Relaxed structures: amorphous SiO2/HfO2 with an oxide layer of 50% Bi and 50% Na

Each slab has the added oxide between SiO2 below and HfO2 above. Learned potentials melted, quenched and relaxed it. DFT then relaxed only its middle, for up to 12 steps.

A slab (Bi4Hf24Na4O104Si24), relaxed in r2SCAN:
160
Lattice="10.5 0 0 0 10.5 0 0 0 29" pbc="T T F"
O 0.218 3.483 5.346
O 7.656 1.917 5.419
O 2.867 2.865 5.384
O 5.545 3.432 5.35
O 0.972 0.906 5.482
O 0.403 8.743 5.539
O 8.999 10.304 5.539
O 10.279 6.094 5.656
O 8.203 4.44 5.755
Si 1.363 2.436 5.873
Si 7.058 3.302 5.967
Si 9.795 4.607 6.106
O 2.228 7.192 6.069
Si 0.024 10.211 6.06
Si 4.264 2.882 6.23
Si 7.805 0.562 6.284
Si 0.621 7.326 6.279
O 6.435 10.212 6.28
O 4.045 9.175 6.529
O 4.459 1.349 6.759
Si 3.308 7.849 7.077
Si 5.028 10.358 7.062
O 4.31 6.599 7.367
O 1.403 2.57 7.494
O 6.815 3.069 7.538
O 4.238 3.925 7.487
O 10.083 4.404 7.718
O 0.079 10.281 7.698
O 8.265 0.832 7.829
O 2.075 5.135 7.899
O 0.199 7.421 7.864
Si 3.682 5.298 8.121
Si 1.043 3.939 8.294
O 2.537 8.238 8.466
O 5.268 10.115 8.641
Si 9.358 0.05 8.75
Si 6.599 3.095 9.146
Si 1.133 7.847 9.159
O 8.602 9.117 9.207
O 6.623 7.184 9.319
O 5.132 2.51 9.529
O 4.147 5.735 9.629
O 7.608 2.072 9.929
O 1.337 3.686 9.854
O 6.678 4.513 9.957
Si 8.001 7.789 9.979
O 0.592 9.125 10.035
O 9.811 0.821 10.158
O 9.023 6.522 10.194
O 1.388 6.691 10.215
Si 5.283 6.835 10.193
Si 4.649 9.942 10.159
O 9.351 3.793 10.352
O 3.159 10.412 10.52
O 4.72 8.326 10.568
Si 8.897 2.313 10.878
O 5.574 0.471 11.08
Si 5.059 2.037 11.088
Si 9.219 5.203 11.165
Si 0.142 10.141 11.201
Bi 1.92 5.057 11.303
O 7.537 8.246 11.465
O 3.545 2.106 11.642
Si 6.412 4.668 11.645
O 5.545 6.074 11.631
O 1.224 0.491 11.96
O 5.862 3.169 11.966
Si 2.855 0.646 12.091
O 0.006 5.31 12.137
O 7.918 5.042 12.154
O 9.713 9.387 12.264
O 9.056 1.996 12.372
Si 8.245 8.874 12.793
Na 5.185 8.355 12.94
O 3.715 10.05 12.984
O 7.32 9.999 13.416
O 2.52 1.437 13.768
O 8.262 7.79 14.035
O 5.981 4.782 14.106
Na 7.845 1.61 14.156
Na 8.156 5.411 14.4
Bi 1.857 3.241 14.528
O 5.541 1.814 14.75
Hf 4.141 0.441 14.788
O 5.31 9.375 15.151
O 0.276 2.239 15.34
Hf 7.239 9.058 15.36
Hf 5.732 3.62 15.573
Bi 0.386 0.187 15.723
O 3.419 3.184 15.944
O 8.626 10.348 15.855
O 7.682 3.442 16.134
O 2.742 0.053 16.194
O 7.28 8.422 17.287
O 5.267 4.435 17.471
O 10.152 0.999 17.6
O 10.096 4.308 17.578
O 10.006 8.41 17.609
Hf 8.707 2.788 17.743
Bi 9.042 6.527 17.726
O 4.695 1.319 17.789
O 4.527 8.349 17.811
O 7.532 1.117 17.861
Hf 3.531 3.363 18.021
Hf 3.641 10.056 17.986
Hf 8.641 9.881 18.125
O 2.442 4.963 18.416
O 1.932 2.506 18.855
O 1.95 10.03 18.924
O 7.278 6.431 19.03
O 7.343 3.273 19.12
Hf 0.73 4.411 19.232
Hf 5.934 8.116 19.172
Hf 6.093 1.203 19.283
Hf 6.034 4.83 19.335
Na 1.104 8.006 19.271
Hf 0.714 0.994 19.393
O 10.15 6.179 19.537
O 7.124 9.8 19.478
O 9.964 2.777 19.719
O 4.731 3.054 19.735
O 4.835 6.427 19.812
O 4.702 10.071 19.769
O 9.784 10.091 19.796
O 0.65 1.174 21.415
O 5.899 1.173 21.413
O 0.652 4.674 21.416
O 5.902 4.675 21.415
O 0.651 8.173 21.415
O 5.902 8.173 21.416
O 3.373 1.172 21.61
O 8.623 1.171 21.609
O 3.372 4.67 21.61
O 8.624 4.67 21.611
O 3.373 8.169 21.611
O 8.623 8.171 21.61
Hf 4.487 2.92 21.898
Hf 9.738 2.92 21.899
Hf 4.488 6.42 21.9
Hf 9.737 6.421 21.899
Hf 4.486 9.921 21.898
Hf 9.737 9.921 21.897
Hf 1.901 1.169 22.999
Hf 7.15 1.169 22.999
Hf 1.901 4.669 23.001
Hf 7.152 4.669 23
Hf 1.901 8.167 23
Hf 7.151 8.168 22.999
O 0.605 2.923 23.373
O 3.047 2.919 23.424
O 5.856 2.923 23.37
O 8.297 2.919 23.423
O 0.605 6.424 23.375
O 3.046 6.417 23.423
O 5.854 6.423 23.374
O 8.296 6.418 23.422
O 0.605 9.923 23.372
O 3.046 9.919 23.421
O 5.854 9.924 23.371
O 8.296 9.919 23.421

A slab (Bi4Hf24Na4O104Si24), relaxed in r2SCAN:
160
Lattice="10.5 0 0 0 10.5 0 0 0 29" pbc="T T F"
O 1.528 5.65 5.327
O 10.086 7.745 5.426
O 2.357 2.89 5.528
O 7.409 8.107 5.514
O 4.692 8.739 5.467
O 2.846 0.21 5.575
O 0.362 1.265 5.602
O 2.122 8.178 5.946
O 3.949 4.829 5.951
Si 0.961 7.053 6.008
O 8.904 10.155 5.995
Si 1.901 1.433 6.09
Si 2.369 4.428 6.081
Si 8.849 8.543 6.147
O 8.444 2.309 6.227
O 6.804 4.389 6.24
Si 3.306 9.261 6.174
Si 5.981 8.136 6.278
Si 9.491 1.085 6.447
Si 5.364 5.053 6.721
O 5.612 6.641 6.761
Si 8.04 3.655 7.051
O 9.398 4.539 7.302
O 1.598 4.3 7.537
O 0.579 6.617 7.525
O 6.166 9.104 7.585
O 1.927 1.31 7.722
O 8.875 8.168 7.721
O 3.611 9.394 7.773
O 9.86 1.13 8.034
Si 0.256 5.11 8.04
O 5.057 4.369 8.152
O 7.438 3.297 8.528
Si 4.966 9.235 8.664
Si 0.757 1.27 8.839
Si 6.09 3.781 9.287
Si 8.981 8.013 9.306
O 4.897 7.795 9.448
O 0.121 5.046 9.628
O 0.035 8.286 9.693
O 0.621 2.547 9.835
O 5.149 10.339 9.81
O 0.973 0.062 9.872
O 8.631 6.551 9.932
O 5.469 2.49 10.032
O 8.029 9.078 10.061
O 2.498 7.595 10.436
O 6.327 4.861 10.497
O 2.986 2.588 10.694
Si 9.709 5.684 10.821
Si 4.058 7.575 10.793
Si 1.009 7.923 10.919
Si 1.464 2.728 11.229
Si 4.451 2.443 11.284
Si 0.471 0.038 11.417
Si 5.255 10.201 11.428
O 4.337 6.187 11.556
O 0.299 6.665 11.614
Si 8.138 9.427 11.662
O 9.386 0.017 11.754
O 4.458 8.813 11.824
Si 5.533 5.095 11.9
O 9.162 4.799 12.033
O 1.119 9.158 11.985
O 6.758 10.254 11.99
O 4.548 1.013 12.079
O 1.123 1.35 12.105
O 1.33 3.967 12.177
O 4.828 3.659 12.299
O 8.274 8.186 12.621
O 6.186 5.647 13.239
Bi 0.124 5.026 13.682
Na 3.945 6.979 13.753
Bi 7.385 7.013 14.452
Bi 0.311 0.739 14.732
O 0.153 3.266 14.929
O 5.317 8.406 15.03
Na 4.007 10.323 15.048
O 8.855 5.22 15.089
O 10.211 9.216 15.076
Na 7.298 0.737 15.386
Bi 5.342 3.557 15.753
O 3.287 6.306 15.822
O 7.316 2.987 15.873
O 1.991 0.561 16.027
O 9.477 1.351 16.218
O 5.092 1.467 16.162
Hf 9.127 3.671 16.327
O 6.275 6.155 16.318
O 0.725 7.014 16.258
Na 2.055 2.851 16.411
Si 10.229 8.27 16.369
Hf 4.745 7.389 16.64
O 8.667 7.799 16.606
Hf 1.974 5.917 17.42
O 3.848 4.082 17.467
O 7.347 0.064 17.584
O 0.517 4.223 17.556
O 4.015 9.506 17.621
O 0.154 9.261 17.69
O 7.915 4.82 17.868
Hf 2.177 0.166 18.022
Hf 5.491 0.592 18.048
Hf 7.612 6.826 18.005
Hf 9.198 0.512 18.128
O 3.487 6.971 18.324
O 0.751 1.469 18.546
O 5.895 7.722 18.474
O 3.501 1.533 18.571
O 8.893 2.442 18.577
O 5.958 2.36 18.894
O 1.066 6.802 18.881
Hf 4.114 3.405 19.292
O 8.898 7.402 19.344
Hf 0.361 3.343 19.362
Hf 7.469 3.675 19.442
Hf 4.174 8.449 19.521
O 2.218 4.139 19.745
Hf 0.097 8.233 19.689
O 2.24 9.437 19.711
O 5.694 4.7 19.82
O 5.423 10.05 19.808
O 9.424 10.082 19.856
O 9.302 4.473 19.968
O 0.455 1.267 21.448
O 3.955 1.266 21.45
O 7.458 1.268 21.449
O 0.458 6.515 21.447
O 3.956 6.516 21.445
O 7.456 6.518 21.447
O 0.46 3.989 21.643
O 3.958 3.989 21.644
O 7.458 3.991 21.643
O 0.462 9.241 21.645
O 3.959 9.239 21.645
O 7.458 9.241 21.644
Hf 2.209 5.104 21.931
Hf 5.708 5.104 21.931
Hf 9.209 5.104 21.93
Hf 2.211 10.354 21.935
Hf 5.709 10.355 21.934
Hf 9.21 10.354 21.932
Hf 0.459 2.518 23.032
Hf 3.959 2.519 23.034
Hf 7.459 2.519 23.032
Hf 0.46 7.768 23.031
Hf 3.958 7.766 23.032
Hf 7.457 7.768 23.031
O 2.206 1.226 23.404
O 5.708 1.226 23.404
O 9.209 1.222 23.404
O 2.211 6.475 23.401
O 5.707 6.475 23.401
O 9.207 6.472 23.402
O 2.209 3.667 23.461
O 5.709 3.666 23.458
O 9.209 3.664 23.455
O 2.209 8.916 23.463
O 5.708 8.915 23.46
O 9.209 8.912 23.455

A slab (Bi4Hf24Na4O104Si24), relaxed in r2SCAN:
160
Lattice="10.5 0 0 0 10.5 0 0 0 29" pbc="T T F"
O 2.196 9.582 5.332
O 3.457 1.497 5.471
O 4.907 9.695 5.49
O 2.229 6.995 5.617
O 3.56 4.339 5.714
O 10.252 8.343 5.847
Si 3.481 10.419 5.902
Si 1.383 8.343 6.05
O 7.583 8.795 6.102
Si 3.714 2.834 6.401
Si 2.72 5.62 6.38
O 10.402 2.577 6.611
Si 6.082 9.27 6.567
O 9.355 0.16 6.687
O 1.267 4.969 6.701
Si 9.071 9.065 6.758
O 5.261 2.635 6.921
O 6.335 0.138 7.382
Si 0.986 3.529 7.375
Na 7.965 4.974 7.394
O 5.471 8.047 7.43
Si 9.438 1.567 7.467
O 2.467 2.821 7.498
O 3.37 10.364 7.542
O 7.912 2.169 7.62
O 3.667 6.087 7.627
Si 6.341 1.71 7.737
O 1.453 8.596 7.656
O 9.073 8.654 8.346
Si 4.519 7.212 8.439
Si 2.511 9.425 8.56
O 0.241 3.894 8.749
O 6.551 4.333 8.766
O 10.253 1.353 8.861
O 9.43 6.233 9.087
O 3.45 8.221 9.15
O 5.918 1.682 9.288
O 5.25 6.42 9.621
Si 9.139 7.801 9.728
Si 9.978 4.819 9.867
O 1.806 9.951 9.88
Si 5.695 4.847 9.961
O 8.307 0.931 10.316
Si 9.584 1.919 10.269
O 4.337 3.912 10.312
Si 6.681 0.895 10.445
O 9.102 3.512 10.393
O 6.146 9.85 10.441
O 10.275 8.509 10.641
O 7.819 7.88 10.684
O 0.258 5.457 11.11
Si 1.256 9.005 11.121
O 6.473 4.945 11.415
O 0.161 1.724 11.451
O 1.904 7.572 11.55
Si 6.719 8.779 11.54
Si 3.574 3.685 11.72
O 6.445 1.649 11.838
O 2.626 4.981 11.902
O 2.699 2.27 11.984
Si 1.45 6.074 12.057
O 5.629 7.886 12.321
O 1.472 10.13 12.282
Si 1.404 1.277 12.424
O 7.313 9.788 12.692
O 4.691 3.767 12.917
Si 6.163 4.538 12.95
Si 6.923 0.861 13.188
O 1.001 6.091 13.598
O 7.28 3.722 13.749
O 8.338 1.194 13.888
Bi 9.336 3.048 13.85
O 6.078 5.867 13.898
Si 5.369 7.343 13.874
O 1.076 1.509 13.987
O 5.62 1.018 14.093
O 3.799 7.089 14.173
Na 3.663 2.292 14.338
Na 8.247 9.349 14.777
O 6.067 8.265 14.991
Hf 2.397 6.016 15.061
O 3.16 0.078 15.384
O 10.303 9.379 15.422
O 2.864 4.21 15.463
Hf 1.177 0.144 15.737
O 9.403 3.306 15.826
Na 7.442 5.143 15.815
Bi 5.185 10.342 15.841
O 1.846 6.957 16.672
O 0.688 1.431 17.186
O 4.912 1.441 17.501
Bi 2.847 3.03 17.464
O 7.848 6.761 17.533
Bi 9.724 8.159 17.525
O 7.829 9.375 17.618
O 1.468 9.508 17.573
O 7.959 1.581 17.691
O 0.89 4.12 17.715
O 4.823 4.106 17.718
O 4.612 6.826 17.729
Hf 9.682 2.832 17.807
O 7.926 4.107 17.815
O 4.559 9.292 17.829
Hf 2.912 8.023 18.052
Hf 6.353 2.75 18.238
Hf 6.304 7.95 18.157
O 9.945 6.517 19.123
Hf 1.062 0.231 19.199
Hf 8.079 0.188 19.212
O 2.773 1.294 19.223
Hf 8.118 5.481 19.249
Hf 4.514 0.251 19.283
Hf 1.021 5.28 19.322
Hf 4.565 5.396 19.256
O 9.854 1.359 19.358
O 2.645 6.556 19.359
O 9.817 9.323 19.521
O 2.863 4.069 19.631
O 6.342 6.564 19.6
O 6.294 1.322 19.659
O 9.747 4.033 19.707
O 2.81 9.274 19.741
O 6.332 9.278 19.718
O 6.286 4.061 19.795
O 1.058 5.181 21.377
O 4.557 5.179 21.379
O 8.059 5.181 21.378
O 1.058 10.429 21.36
O 4.554 10.428 21.359
O 8.056 10.428 21.361
O 1.059 2.658 21.568
O 4.562 2.655 21.568
O 8.061 2.657 21.569
O 1.058 7.902 21.56
O 4.559 7.903 21.562
O 8.058 7.902 21.561
Hf 2.809 9.02 21.844
Hf 6.309 9.02 21.844
Hf 9.809 9.018 21.844
Hf 2.811 3.772 21.864
Hf 6.31 3.771 21.865
Hf 9.809 3.773 21.864
Hf 1.06 1.183 22.947
Hf 4.56 1.181 22.947
Hf 8.06 1.183 22.948
Hf 1.058 6.439 22.957
Hf 4.558 6.44 22.958
Hf 8.058 6.439 22.958
O 2.807 5.147 23.333
O 6.308 5.148 23.332
O 9.807 5.147 23.333
O 2.81 10.394 23.312
O 6.307 10.394 23.311
O 9.812 10.392 23.312
O 2.81 2.333 23.384
O 6.312 2.332 23.386
O 9.81 2.332 23.386
O 2.808 7.589 23.377
O 6.308 7.59 23.379
O 9.808 7.588 23.379

A slab (Bi4Hf24Na4O104Si24), relaxed in r2SCAN:
160
Lattice="10.5 0 0 0 10.5 0 0 0 29" pbc="T T F"
O 2.8 1.732 5.189
O 3.78 4.45 5.283
O 2.109 9.531 5.422
O 5.702 6.305 5.538
O 2.849 6.98 5.614
Si 4.111 5.93 5.933
Si 3.501 2.99 5.972
O 8.087 7.658 6.008
Si 2.239 0.499 6.12
O 0.204 7.961 6.32
Si 1.842 8.138 6.263
O 8.111 5.045 6.41
Si 7.133 6.383 6.41
O 0.777 1.049 6.547
O 4.866 2.257 6.462
O 9.102 10.183 6.525
O 8.94 2.442 6.835
Si 9.228 8.556 6.777
Si 9.775 1.052 7.134
O 2.535 3.349 7.236
O 3.264 0.193 7.401
Si 8.142 3.76 7.435
O 4.159 5.885 7.557
O 6.579 3.515 7.713
O 2.259 8.384 7.832
Si 5.511 2.351 7.936
O 6.653 6.576 7.952
O 4.837 8.443 7.966
Si 3.508 9.333 8.295
Si 5.133 6.892 8.4
O 8.918 8.432 8.368
O 6.283 1.079 8.582
O 9.939 0.973 8.754
Si 2.794 3.078 8.805
O 8.663 4.085 8.946
O 4.367 2.756 9.005
O 1.832 1.893 9.223
O 2.327 4.392 9.681
O 3.541 9.702 9.849
Si 0.472 1.423 9.926
O 4.921 6.492 9.928
Si 8.521 8.528 9.948
Si 6.791 0.746 10.098
O 7.509 9.799 10.056
Si 7.91 3.718 10.355
O 6.468 4.44 10.395
O 7.619 2.094 10.558
O 8.063 7.076 10.593
Bi 1.141 8.031 10.701
O 1.013 0.178 10.782
O 0.099 6.221 10.878
O 9.738 8.918 10.908
O 10.394 2.492 10.999
Si 5.325 5.33 11.029
O 5.548 0.44 11.107
Si 2.639 4.725 11.251
Si 4.237 10.02 11.304
O 4.175 4.241 11.395
O 8.681 4.559 11.487
Si 9.113 6.137 11.53
O 2.792 6.347 11.652
O 4.409 8.576 12.009
O 3.224 0.399 12.194
Si 1.621 0.115 12.305
O 1.712 3.896 12.258
O 5.378 6.216 12.398
Si 0.467 2.866 12.527
Si 3.998 7.1 12.616
O 1.379 9.05 12.64
O 1.016 1.397 13.098
O 9.157 6.603 13.068
Na 9.499 8.844 13.265
O 9.999 3.432 13.629
O 3.435 7.128 14.08
Bi 6.928 3.016 14.919
O 7.593 5.046 14.925
Bi 9.592 5.383 14.857
O 10.403 9.81 14.978
Na 10.323 1.439 15.393
Na 6.909 7.088 15.487
Bi 3.338 8.829 15.495
O 9.15 7.599 15.896
O 5.218 3.023 16.023
Na 3.947 5.193 16.026
Si 10.424 8.652 16.034
O 8.531 2.527 16.066
O 4.958 7.756 16.107
O 1.413 7.856 16.085
O 10.321 9.075 17.637
O 3.315 9.044 17.73
O 3.239 3.818 17.814
O 10.462 3.788 17.821
O 3.319 1.308 17.896
O 6.816 1.274 17.929
O 10.482 1.28 17.871
O 6.926 3.782 17.915
O 6.899 6.5 17.884
O 6.907 8.98 17.87
O 3.343 6.52 17.952
Hf 5.126 2.592 18.061
Hf 8.607 2.584 18.134
O 10.397 6.577 18.065
Hf 5.179 7.801 18.182
Hf 8.575 7.756 18.242
Hf 1.629 2.603 18.343
Hf 1.657 7.718 18.291
Hf 3.378 5.125 19.444
Hf 6.879 5.119 19.419
Hf 10.375 5.107 19.448
Hf 6.86 10.414 19.384
Hf 3.382 10.454 19.391
Hf 10.361 10.451 19.398
O 5.095 3.996 19.576
O 8.697 9.248 19.605
O 1.579 9.265 19.578
O 5.073 9.273 19.581
O 8.666 4.011 19.658
O 5.084 1.274 19.847
O 8.648 1.27 19.818
O 1.621 3.983 19.794
O 1.622 1.279 19.904
O 1.663 6.503 19.915
O 5.138 6.515 19.85
O 8.575 6.529 19.881
O 3.372 0.121 21.549
O 6.871 0.122 21.549
O 10.371 0.123 21.548
O 3.372 5.373 21.548
O 6.872 5.372 21.55
O 10.371 5.374 21.551
O 3.372 2.649 21.744
O 6.872 2.65 21.746
O 10.372 2.65 21.745
O 3.372 7.9 21.746
O 6.873 7.899 21.745
O 10.373 7.901 21.742
Hf 1.621 1.537 22.03
Hf 5.122 1.536 22.033
Hf 8.621 1.538 22.033
Hf 1.621 6.787 22.033
Hf 5.122 6.787 22.033
Hf 8.623 6.787 22.033
Hf 3.372 4.123 23.132
Hf 6.872 4.124 23.134
Hf 10.372 4.123 23.134
Hf 3.373 9.373 23.133
Hf 6.874 9.372 23.133
Hf 10.373 9.372 23.131
O 1.62 0.167 23.504
O 5.121 0.167 23.506
O 8.621 0.167 23.506
O 1.625 5.417 23.506
O 5.118 5.417 23.506
O 8.619 5.419 23.508
O 1.621 2.976 23.556
O 5.122 2.977 23.557
O 8.622 2.978 23.558
O 1.621 8.226 23.558
O 5.123 8.227 23.558
O 8.625 8.226 23.558

A slab (Bi4Hf24Na4O104Si24), relaxed in r2SCAN:
160
Lattice="10.5 0 0 0 10.5 0 0 0 29" pbc="T T F"
O 2.996 5.014 5.178
O 5.246 6.572 5.519
O 5.366 3.873 5.579
Si 4.455 5.193 5.881
O 0.257 4.085 6.142
O 7.318 8.254 6.113
Si 1.819 4.564 6.245
O 7.016 1.911 6.317
O 10.146 8.079 6.467
Si 5.887 7.631 6.603
O 3.101 0.407 6.699
Si 5.922 2.995 6.839
O 2.465 3.141 6.767
O 1.563 6.036 6.909
O 4.772 8.794 6.856
Si 8.675 8.676 6.951
O 8.685 10.321 7
Si 0.922 7.451 7.348
O 2.119 8.527 7.285
Si 8.118 1.306 7.351
Si 3.167 1.871 7.447
Si 3.418 9.474 7.432
O 9.255 2.443 7.463
O 4.248 5.209 7.539
O 4.739 2.2 7.595
Si 10.026 3.853 7.596
O 6.521 4.073 7.93
O 9.201 5.213 7.996
O 6.17 6.789 7.977
Si 5.619 5.339 8.449
O 8.483 7.932 8.377
O 0.644 3.569 8.75
O 7.323 1.287 8.766
O 0.328 7.123 8.841
O 2.486 1.594 8.902
Si 9.276 6.598 8.895
O 3.622 9.763 9.035
Si 2.796 0.339 9.898
O 5.112 5.343 9.96
Na 6.652 7.964 10.14
Si 7.611 0.962 10.35
Si 1.233 3.594 10.258
O 2.793 4.004 10.278
O 1.32 10.29 10.304
O 8.775 6.592 10.404
O 9.214 0.629 10.55
O 6.555 10.254 10.669
O 0.955 2.175 11.048
O 3.9 0.665 11.077
O 0.399 4.7 11.112
Si 3.905 4.962 11.069
O 4.696 8.588 11.11
Si 0.24 0.695 11.168
O 7.496 4.609 11.242
O 7.09 2.086 11.363
O 3.148 6.351 11.48
Si 5.122 10.093 11.477
Na 0.937 7.118 11.631
Si 8.012 6.053 11.795
Si 7.633 3.337 12.237
O 4.457 4.226 12.35
O 6.909 7.064 12.252
O 9.244 3.084 12.43
O 0.329 0.083 12.646
Si 10.213 4.378 12.591
Na 3.264 2.326 12.688
O 9.283 5.719 12.816
O 2.453 8.882 12.838
Bi 4.194 7.597 12.862
O 5.3 10.054 13.072
O 0.901 4.134 13.609
Si 1.134 9.443 13.605
O 7.04 3.675 13.659
O 0.165 8.169 13.806
Si 5.401 0.401 14.499
O 6.958 0.875 14.497
O 4.333 1.581 14.463
Bi 5.402 4.293 14.79
O 1.425 10.323 14.934
O 8.99 2.164 15.412
Bi 9.269 7.695 15.435
Bi 1.9 4.463 15.457
O 9.239 9.748 15.683
Hf 10.357 0.811 15.835
Si 7.49 1.73 15.756
O 6.086 5.984 15.841
O 5.255 9.889 15.76
O 0.674 6.087 15.974
Na 3.158 0.629 16.121
O 6.391 2.899 16.082
O 1.22 2.507 16.179
O 7.356 0.996 17.251
O 7.214 8.052 17.5
O 9.894 7.761 17.604
O 4.585 4.367 17.676
Hf 5.941 9.679 17.722
O 10.209 1.075 17.809
O 1.897 4.534 17.817
Hf 6.049 6.32 17.836
O 4.661 8.018 17.774
O 4.732 1.058 17.854
O 9.852 4.468 17.896
O 7.059 4.527 17.994
Hf 0.554 6.164 18.067
Hf 5.992 2.789 18.151
Hf 0.652 2.886 18.177
O 2.438 9.808 18.823
O 2.212 6.581 19.129
Hf 8.611 8.121 19.208
O 7.421 9.86 19.218
Hf 8.756 0.885 19.309
O 2.275 2.52 19.253
Hf 3.434 4.557 19.25
Hf 3.441 8.143 19.338
Hf 3.471 0.893 19.399
Hf 8.477 4.548 19.387
O 7.485 6.419 19.436
O 7.506 2.575 19.46
O 4.719 6.177 19.701
O 9.99 2.736 19.834
O 4.737 2.856 19.812
O 9.975 6.234 19.801
O 4.83 9.748 19.793
O 9.875 9.728 19.841
O 8.819 1.013 21.44
O 3.569 4.492 21.449
O 8.82 4.49 21.441
O 3.582 8.002 21.446
O 8.833 8.002 21.436
O 3.568 1.013 21.451
O 0.849 1.004 21.646
O 6.097 1.004 21.645
O 0.85 4.497 21.647
O 6.098 4.497 21.645
O 0.86 8 21.637
O 6.108 8.001 21.634
Hf 10.233 2.749 21.93
Hf 4.981 2.751 21.937
Hf 4.993 6.25 21.927
Hf 10.246 6.248 21.923
Hf 4.993 9.751 21.929
Hf 10.245 9.751 21.921
Hf 2.323 1.001 23.037
Hf 7.576 1.002 23.029
Hf 2.325 4.497 23.036
Hf 7.576 4.497 23.029
Hf 2.331 7.999 23.03
Hf 7.583 8 23.021
O 3.619 2.752 23.418
O 8.87 2.751 23.409
O 3.627 6.249 23.4
O 8.877 6.249 23.392
O 6.438 6.255 23.45
O 3.627 9.752 23.401
O 8.878 9.753 23.39
O 1.175 2.749 23.459
O 6.428 2.751 23.458
O 1.186 6.253 23.454
O 1.185 9.747 23.453
O 6.439 9.748 23.451

A slab (Bi4Hf24Na4O104Si24), relaxed in r2SCAN:
160
Lattice="10.5 0 0 0 10.5 0 0 0 29" pbc="T T F"
O 10.183 8.895 5.189
O 0.717 1.18 5.412
O 10.373 3.712 5.538
O 9.416 6.224 5.46
O 7.665 4.291 5.809
O 4.187 0.811 5.907
Si 0.645 10.102 5.884
O 5.076 3.48 5.952
Si 9.2 7.764 5.955
O 7.568 8.087 6.009
O 2.205 9.547 6.04
O 2.51 2.918 6.089
Si 9.216 4.729 6.114
Si 0.905 2.618 6.215
O 4.89 8.663 6.362
Si 3.995 2.358 6.481
O 5.842 6.102 6.519
Si 6.223 4.49 6.557
Si 3.746 9.859 6.58
Si 6.169 7.696 6.818
O 10.27 10.38 7.217
O 9.73 7.758 7.49
O 9.373 4.705 7.744
O 0.59 2.769 7.835
O 4.166 2.169 8.101
O 6.368 3.982 8.085
Si 9.988 9.17 8.231
O 3.679 10.112 8.2
O 6.127 0.39 8.382
O 6.428 7.874 8.441
Si 10.389 3.931 8.757
Si 4.596 0.791 8.863
O 0.977 9.071 8.851
O 8.571 9.499 8.908
O 1.111 4.823 9.275
Na 1.628 1.04 9.423
Si 7.274 10.318 9.45
Si 6.324 4.559 9.588
O 7.084 5.929 9.699
O 9.608 3.1 9.877
O 4.798 4.707 10.123
Si 6.828 7.529 10.122
O 7.907 1.065 10.265
O 1.935 7.083 10.338
O 4.256 0.997 10.386
Si 1.253 8.544 10.448
O 6.508 9.281 10.416
O 7.016 3.444 10.537
Si 8.348 2.557 10.743
Si 1.446 5.569 10.684
O 8.277 7.596 10.911
O 2.24 9.659 11.009
O 5.74 7.215 11.418
O 2.624 4.828 11.489
O 0.006 8.526 11.492
O 2.073 1.872 11.609
Si 4.178 4.476 11.595
O 0.128 5.534 11.551
Bi 4.246 9.223 11.747
Si 3.626 1.616 11.826
O 4.468 2.96 12.046
Si 9.091 8.035 12.212
O 8.732 2.55 12.28
Na 6.496 1.795 12.713
O 4.307 0.569 12.839
Bi 0.459 0.885 12.817
O 4.871 5.241 12.822
Si 5.324 6.773 12.949
O 8.431 9.351 12.944
Bi 9.914 4.534 13.281
O 4.077 7.745 13.331
O 9.168 6.971 13.443
O 1.957 10.472 13.971
O 0.344 2.582 14.078
O 6.435 6.837 14.099
O 6.813 0.386 14.386
Si 8.146 10.023 14.424
O 9.5 0.391 14.687
O 0.941 5.662 14.837
Na 2.475 7.277 14.915
Hf 7.964 6.928 15.271
O 3.722 2.893 15.429
O 9.041 5.128 15.516
Si 2.367 10.441 15.538
O 8.168 8.899 15.655
Bi 5.375 1.513 15.884
Hf 10.102 1.845 15.945
O 3.993 10.351 15.853
Si 0.138 5.142 16.102
O 1.628 9.089 16.144
O 1.666 1.202 16.332
O 8.394 2.707 16.363
O 0.566 3.624 16.494
Hf 2.642 3.159 17.002
O 7.343 6.42 17.06
O 6.38 0.049 17.404
O 2.817 5.067 17.529
O 10.207 5.793 17.515
O 9.906 0.481 17.608
Hf 8.259 4.358 17.581
Hf 1.008 9.364 18.042
O 4.054 2.158 18.101
Hf 8.111 9.707 18.144
O 6.463 4.371 18.217
Hf 4.938 9.388 18.246
O 2.967 9.958 18.231
O 4.494 7.421 18.34
O 9.665 8.406 18.429
O 1.445 2.374 18.829
O 1.553 7.66 18.882
O 6.767 8.423 18.874
O 8.999 3.14 18.974
Hf 6.345 6.316 19.014
Hf 2.999 6.161 19.134
Hf 2.954 1.099 19.391
Hf 10.095 1.629 19.412
Hf 10.216 6.628 19.359
Na 6.223 2.437 19.463
O 8.327 5.776 19.598
O 1.104 0.035 19.816
O 4.771 0.045 19.847
O 8.434 0.251 19.761
O 1.214 5.357 19.876
O 4.727 5.372 19.872
O 3.014 1.369 21.469
O 6.514 1.366 21.469
O 10.02 1.371 21.471
O 3.013 6.618 21.467
O 6.517 6.615 21.465
O 10.025 6.621 21.468
O 3.011 4.091 21.666
O 6.513 4.089 21.662
O 10.014 4.091 21.662
O 3.015 9.341 21.669
O 6.514 9.339 21.663
O 10.016 9.341 21.667
Hf 4.762 5.203 21.948
Hf 8.263 5.204 21.95
Hf 1.263 5.208 21.951
Hf 1.265 10.457 21.955
Hf 4.764 10.455 21.954
Hf 8.264 10.453 21.954
Hf 3.01 2.618 23.054
Hf 6.511 2.617 23.054
Hf 10.014 2.62 23.054
Hf 3.015 7.867 23.054
Hf 6.514 7.865 23.052
Hf 10.017 7.869 23.056
O 1.264 1.327 23.427
O 4.762 1.322 23.427
O 8.26 1.322 23.425
O 1.264 6.575 23.428
O 4.765 6.57 23.421
O 8.265 6.572 23.421
O 1.26 3.769 23.481
O 4.763 3.763 23.475
O 8.262 3.764 23.477
O 1.266 9.017 23.484
O 4.766 9.012 23.479
O 8.263 9.013 23.48
